Relaxed surfaces of ISe26Mg26Na (F-43m)

Miller indices refer to the conventional cell with roughly a = 17.9 Å. A slab's termination, or an adsorbate's site, needn't be the most stable one. Unless it was free, the lattice is the bulk crystal's, which may come from another functional.

A (110) slab (2 I, 52 Mg, 2 Na and 52 Se atoms), relaxed in r2SCAN with the first 36 atoms held:
108
Lattice="12.6964 0 0 0 17.9555 0 0 0 25.4392" pbc="T T F"
I 0 0 11.681
Mg 6.348 1.488 11.681
Mg 2.388 1.689 11.681
Mg 10.308 1.689 11.681
Se 0 5.991 11.681
Se 4.235 5.983 11.681
Se 8.462 5.983 11.681
Mg 2.106 7.489 11.681
Mg 6.348 7.49 11.681
Mg 10.591 7.489 11.681
Se 4.112 11.886 11.681
Se 8.584 11.886 11.681
Se 0 11.964 11.681
Mg 2.115 13.411 11.681
Mg 10.582 13.411 11.681
Na 6.348 13.467 11.681
Se 4.252 17.932 11.681
Se 8.445 17.932 11.681
Se 2.109 3.006 13.823
Se 6.348 2.994 13.795
Se 10.587 3.006 13.823
Mg 0 4.545 13.796
Mg 4.226 4.489 13.803
Mg 8.47 4.489 13.803
Se 2.112 8.978 13.793
Se 6.348 9.001 13.777
Se 10.585 8.978 13.793
Mg 0 10.467 13.787
Mg 4.192 10.473 13.758
Mg 8.505 10.473 13.758
Se 2.142 14.949 13.79
Se 10.554 14.949 13.79
Mg 4.271 16.46 13.837
Mg 8.425 16.46 13.837
Se 6.348 15.048 13.917
Mg 0 16.267 14.069
Se 0 0.004 7.321
Se 4.213 0.003 7.326
Se 8.484 0.003 7.326
Se 0 5.864 7.339
Se 4.245 5.915 7.352
Se 8.451 5.915 7.352
Se 4.254 11.813 7.383
Se 8.443 11.813 7.383
Se 0 11.911 7.416
Mg 2.125 1.2 7.867
Mg 6.348 1.167 7.868
Mg 10.572 1.2 7.867
Mg 2.107 7.098 7.866
Mg 10.589 7.098 7.866
Mg 6.348 7.155 7.879
Mg 2.168 13.036 7.923
Mg 10.528 13.036 7.923
Mg 6.348 13.085 7.902
Mg 0 16.25 9.165
Se 6.348 15.091 9.386
Mg 4.264 16.51 9.438
Mg 8.432 16.51 9.438
Mg 0 4.563 9.524
Mg 4.262 4.554 9.497
Mg 8.434 4.554 9.497
Mg 0 10.476 9.529
Se 6.348 3.023 9.602
Se 2.123 3.074 9.57
Se 10.574 3.074 9.57
Se 2.094 8.958 9.57
Se 6.348 8.993 9.609
Se 10.602 8.958 9.57
Mg 4.209 10.467 9.555
Mg 8.488 10.467 9.555
Se 2.153 14.976 9.577
Se 10.543 14.976 9.577
Mg 6.348 7.29 15.674
Se 4.258 12.043 15.847
Se 8.439 12.043 15.847
Se 0 0.022 15.927
Se 4.205 0.051 15.869
Se 8.491 0.051 15.869
Se 0 5.993 15.873
Se 4.207 5.98 15.928
Se 8.49 5.98 15.928
Mg 2.05 7.44 15.897
Mg 10.646 7.44 15.897
Se 0 11.99 15.893
Mg 6.348 1.5 15.972
Mg 2.114 13.519 15.962
Mg 10.582 13.519 15.962
Mg 6.348 13.624 16.016
Mg 2.1 1.572 16.075
Mg 10.597 1.572 16.075
Mg 0 10.073 17.54
Mg 3.947 10.252 17.503
Mg 8.75 10.252 17.503
Mg 4.202 4.001 17.611
Mg 8.494 4.001 17.611
Mg 4.241 16.171 17.603
Mg 8.456 16.171 17.603
Mg 0 16.143 17.679
Se 6.348 2.883 18.094
Se 2.08 8.819 18.115
Se 10.617 8.819 18.115
Se 2.13 14.895 18.098
Se 10.566 14.895 18.098
Se 2.214 2.771 18.233
Se 10.482 2.771 18.233
Na 0 4.394 18.217
I 6.348 8.938 18.212
Se 6.348 14.94 18.194

A (110) slab (2 I, 52 Mg, 2 Na and 52 Se atoms), relaxed in r2SCAN:
108
Lattice="12.6964 0 0 0 17.9555 0 0 0 25.945" pbc="T T F"
Se 6.348 15.433 7.028
Se 2.131 3.101 7.617
Se 6.348 3.063 7.618
Se 10.566 3.101 7.617
Se 2.087 8.805 7.592
Se 10.609 8.805 7.592
Se 6.348 8.855 7.599
Se 2.24 14.916 7.574
Se 10.457 14.916 7.574
Mg 0 15.814 7.896
Mg 4.295 16.338 7.973
Mg 8.402 16.338 7.973
Mg 4.263 4.323 8.135
Mg 8.434 4.323 8.135
Mg 4.196 10.039 8.136
Mg 8.501 10.039 8.136
Mg 0 10.062 8.146
Mg 0 4.282 8.207
Na 6.348 13.604 9.205
I 0 0.072 9.743
Mg 6.348 1.619 9.731
Mg 2.174 13.437 9.675
Mg 10.523 13.437 9.675
Se 4.235 0.128 9.842
Se 8.462 0.128 9.842
Mg 2.349 1.815 9.766
Mg 10.348 1.815 9.766
Mg 2.104 7.541 9.793
Mg 10.593 7.541 9.793
Mg 6.348 7.556 9.768
Se 4.189 11.921 9.775
Se 8.507 11.921 9.775
Se 0 12.025 9.776
Se 0 6.062 9.977
Se 4.234 6.077 9.951
Se 8.462 6.077 9.951
Se 6.348 15.064 11.74
Se 2.151 15.006 11.805
Se 10.545 15.006 11.805
Se 6.348 3.074 11.918
Se 2.104 9.042 11.916
Se 6.348 9.04 11.919
Se 10.592 9.042 11.916
Mg 4.21 10.534 11.891
Mg 8.486 10.534 11.891
Mg 0 10.55 11.929
Mg 4.288 16.527 11.941
Mg 8.409 16.527 11.941
Se 2.091 3.083 11.963
Se 10.606 3.083 11.963
Mg 4.22 4.548 12.04
Mg 8.476 4.548 12.04
Mg 0 4.636 12.137
Mg 0 16.304 12.169
Mg 6.348 7.327 13.776
Mg 6.348 13.614 13.808
Mg 2.128 13.526 13.905
Mg 10.569 13.526 13.905
Se 0 0.062 14.026
Se 4.244 0.065 14.029
Se 8.453 0.065 14.029
Mg 6.348 1.572 14.016
Mg 2.06 7.549 14.004
Mg 10.636 7.549 14.004
Se 0 12.052 14.027
Se 4.257 12.061 13.982
Se 8.439 12.061 13.982
Mg 2.138 1.556 14.054
Mg 10.558 1.556 14.054
Se 4.197 6.028 14.14
Se 8.5 6.028 14.14
Se 0 6.086 14.205
Se 6.348 15.04 15.968
Se 2.114 15.055 15.994
Se 10.583 15.055 15.994
Se 2.113 9.106 16.103
Se 10.583 9.106 16.103
Se 2.159 2.944 16.17
Se 10.537 2.944 16.17
Se 6.348 3.047 16.169
I 6.348 9.05 16.202
Mg 0 10.597 16.214
Mg 3.999 10.793 16.179
Mg 8.697 10.793 16.179
Mg 0 16.534 16.177
Mg 4.244 16.519 16.152
Mg 8.452 16.519 16.152
Mg 4.174 4.459 16.27
Mg 8.522 4.459 16.27
Na 0 4.626 16.74
Mg 6.348 13.26 17.738
Mg 2.152 1.061 17.809
Mg 6.348 1.084 17.799
Mg 10.544 1.061 17.809
Mg 2.086 13.301 17.81
Mg 10.611 13.301 17.81
Mg 6.348 6.836 18.049
Mg 2.053 7.36 17.972
Mg 10.643 7.36 17.972
Se 0 12.041 18.327
Se 4.218 12.079 18.328
Se 8.479 12.079 18.328
Se 0 17.832 18.346
Se 4.109 5.938 18.371
Se 8.588 5.938 18.371
Se 4.261 17.783 18.353
Se 8.436 17.783 18.353
Se 0 6.456 18.917

A (331) slab (3 I, 78 Mg, 3 Na and 78 Se atoms), relaxed in r2SCAN with the first 54 atoms held:
162
Lattice="12.6964 0 0 6.3482 27.6713 0 0 0 26.1759" pbc="T T F"
Na 12.696 2.913 11.543
Mg 10.575 12.138 11.549
Mg 14.818 12.138 11.549
Mg 6.348 12.191 11.529
Mg 8.47 21.359 11.538
Mg 12.696 21.415 11.532
Mg 16.923 21.359 11.538
Mg 4.234 2.858 11.556
Mg 8.463 2.858 11.556
Se 2.236 1.374 11.906
Se 10.46 1.374 11.906
Se 6.348 1.45 11.888
Se 4.239 10.7 11.909
Se 8.458 10.7 11.909
Se 12.696 10.681 11.884
Se 6.348 19.906 11.889
Se 10.587 19.911 11.858
Se 14.806 19.911 11.858
Mg 12.696 15.285 12.696
Mg 4.271 15.526 12.877
Mg 8.425 15.526 12.877
Mg 6.348 24.767 12.915
Mg 10.591 24.766 12.915
Mg 14.802 24.766 12.915
Mg 2.077 6.321 12.956
Mg 10.619 6.321 12.956
Se 6.348 14.133 13.124
Mg 6.348 6.186 13.226
Se 4.206 4.84 13.256
Se 8.491 4.84 13.256
Se 10.554 14.066 13.27
Se 14.839 14.066 13.27
Se 8.462 23.3 13.26
Se 12.696 23.308 13.258
Se 16.931 23.3 13.26
Se 12.696 4.965 13.357
Mg 10.308 19.12 14.245
Mg 15.085 19.12 14.245
Mg 2.156 0.476 14.252
Mg 6.348 0.476 14.281
Mg 10.54 0.476 14.252
Mg 4.192 9.717 14.328
Mg 8.505 9.717 14.328
Mg 12.696 9.705 14.301
Mg 6.348 18.925 14.292
Se 2.112 8.254 14.637
Se 6.348 8.28 14.647
Se 10.585 8.254 14.637
Se 4.252 17.454 14.638
Se 8.445 17.454 14.638
I 12.696 17.477 14.633
Se 6.348 26.719 14.608
Se 10.585 26.699 14.629
Se 14.808 26.699 14.629
Na 12.696 20.072 7.214
Se 10.47 18.558 7.573
Se 14.923 18.558 7.573
Se 2.079 0.218 7.711
Se 10.617 0.218 7.711
Se 6.348 0.293 7.723
Se 4.212 9.594 7.663
Se 8.484 9.594 7.663
Se 12.696 9.568 7.67
Se 6.348 18.713 7.685
Mg 6.348 10.84 7.944
Mg 10.608 10.877 7.869
Mg 14.785 10.877 7.869
Mg 8.488 19.899 7.91
Mg 16.905 19.899 7.91
Mg 4.185 1.436 7.995
Mg 8.512 1.436 7.995
Mg 12.696 1.534 7.955
Se 12.696 4.008 8.489
Se 4.147 3.796 9.008
Se 8.55 3.796 9.008
Se 6.348 13.142 8.969
Se 10.575 13.138 9.006
Se 14.818 13.138 9.006
Se 8.478 22.262 9.001
Se 12.696 22.251 9.032
Se 16.915 22.262 9.001
Mg 12.696 14.514 9.161
Mg 2.036 5.163 9.263
Mg 10.66 5.163 9.263
Mg 4.241 14.51 9.314
Mg 8.455 14.51 9.314
Mg 10.625 23.556 9.343
Mg 14.768 23.556 9.343
Mg 6.348 4.812 9.366
Mg 6.348 23.545 9.36
Mg 10.605 18.068 10.021
Mg 14.788 18.068 10.021
Mg 3.968 8.967 10.124
Mg 8.729 8.967 10.124
Mg 6.348 18.011 10.149
Mg 12.696 8.792 10.158
Mg 8.47 27.173 10.212
Mg 12.696 27.166 10.195
Mg 16.923 27.173 10.212
I 6.348 7.316 10.433
Se 2.091 7.305 10.481
Se 10.606 7.305 10.481
Se 4.201 16.621 10.523
Se 8.495 16.621 10.523
Se 12.696 16.572 10.469
Se 6.348 25.736 10.495
Se 10.584 25.74 10.487
Se 14.809 25.74 10.487
Se 2.088 2.492 15.846
Se 10.609 2.492 15.846
Mg 4.231 3.96 15.805
Mg 8.466 3.96 15.805
Mg 12.696 4.086 15.806
Mg 10.569 13.111 15.848
Mg 14.824 13.111 15.848
Mg 8.377 22.332 15.841
Mg 17.016 22.332 15.841
Mg 12.696 22.497 15.769
Se 6.348 2.457 15.894
Se 4.225 11.699 15.861
Se 8.472 11.699 15.861
Se 12.696 11.676 15.893
Se 10.597 21.005 15.88
Se 14.796 21.005 15.88
Se 6.348 20.756 16.031
Na 6.348 13.564 16.104
Mg 6.348 25.43 16.908
Mg 10.59 25.624 17.136
Mg 14.803 25.624 17.136
Mg 2.1 7.189 17.238
Mg 6.348 7.207 17.246
Mg 10.596 7.189 17.238
Se 4.232 5.815 17.4
Se 8.464 5.815 17.4
Mg 3.985 16.634 17.354
Mg 8.712 16.634 17.354
Se 8.471 24.268 17.409
Se 16.922 24.268 17.409
Se 10.578 14.968 17.498
Se 14.814 14.968 17.498
Se 6.348 15.935 17.532
Se 12.696 24.282 17.468
Se 12.696 5.798 17.558
Mg 12.696 16.238 17.811
Mg 2.355 1.169 17.939
Mg 10.341 1.169 17.939
Mg 4.217 10.238 17.934
Mg 8.479 10.238 17.934
Mg 6.348 0.99 17.995
Mg 12.696 10.2 18.009
Mg 6.348 18.692 17.963
Mg 10.635 19.643 18.046
Mg 14.758 19.643 18.046
Se 6.348 9.256 18.749
Se 2.125 9.217 18.787
Se 10.571 9.217 18.787
Se 12.696 18.551 18.837
Se 10.604 27.622 18.816
Se 14.789 27.622 18.816
I 12.696 0.064 18.943
Se 8.64 18.628 18.944
Se 16.753 18.628 18.944
